Relaxed structures: TiRu2Sn

In TiRu2Sn, every Ti atom was replaced by Zr or Hf. Each began in the structure of TiRu2Sn, and the atoms and the lattice relaxed within its symmetry.

TiRu2Sn (Fm-3m), relaxed in SOGGA11 (VASP):
{"group": "Fm-3m", "cell": {"a": 6.317}, "sites": [["Ru", "8c", 0.25, 0.25, 0.25], ["Sn", "4b", 0, 0, 0.5], ["Ti", "4a", 0, 0, 0]]}

TiRu2Sn (Fm-3m), relaxed in r2SCAN+SOC (our DFT code):
{"group": "Fm-3m", "cell": {"a": 6.252}, "sites": [["Ru", "8c", 0.25, 0.25, 0.25], ["Sn", "4b", 0, 0, 0.5], ["Ti", "4a", 0, 0, 0]]}

ZrRu2Sn (Fm-3m), relaxed in SOGGA11 (VASP):
{"group": "Fm-3m", "cell": {"a": 6.476}, "sites": [["Ru", "8c", 0.25, 0.25, 0.25], ["Sn", "4b", 0, 0, 0.5], ["Zr", "4a", 0, 0, 0]]}

HfRu2Sn (Fm-3m), relaxed in SOGGA11 (VASP):
{"group": "Fm-3m", "cell": {"a": 6.458}, "sites": [["Hf", "4a", 0, 0, 0], ["Ru", "8c", 0.25, 0.25, 0.25], ["Sn", "4b", 0, 0, 0.5]]}

HfRu2Sn (Fm-3m), relaxed in r2SCAN+SOC (our DFT code):
{"group": "Fm-3m", "cell": {"a": 6.401}, "sites": [["Hf", "4a", 0, 0, 0], ["Ru", "8c", 0.25, 0.25, 0.25], ["Sn", "4b", 0, 0, 0.5]]}

HfRu2Sn (Fm-3m), held on the lattice of TiRu2Sn, relaxed in r2SCAN (our DFT code):
{"group": "Fm-3m", "cell": {"a": 6.252}, "sites": [["Hf", "4a", 0, 0, 0], ["Ru", "8c", 0.25, 0.25, 0.25], ["Sn", "4b", 0, 0, 0.5]]}

HfRu2Sn (Fm-3m), held on the lattice of TiRu2Sn, relaxed in PBEsol (our DFT code):
{"group": "Fm-3m", "cell": {"a": 6.222}, "sites": [["Hf", "4a", 0, 0, 0], ["Ru", "8c", 0.25, 0.25, 0.25], ["Sn", "4b", 0, 0, 0.5]]}

HfRu2Sn (Fm-3m), held on the lattice of TiRu2Sn, relaxed in SOGGA11 (VASP):
{"group": "Fm-3m", "cell": {"a": 6.317}, "sites": [["Hf", "4a", 0, 0, 0], ["Ru", "8c", 0.25, 0.25, 0.25], ["Sn", "4b", 0, 0, 0.5]]}

HfRu2Sn (Fm-3m), held on the lattice of TiRu2Sn, relaxed in r2SCAN+SOC (our DFT code):
{"group": "Fm-3m", "cell": {"a": 6.252}, "sites": [["Hf", "4a", 0, 0, 0], ["Ru", "8c", 0.25, 0.25, 0.25], ["Sn", "4b", 0, 0, 0.5]]}
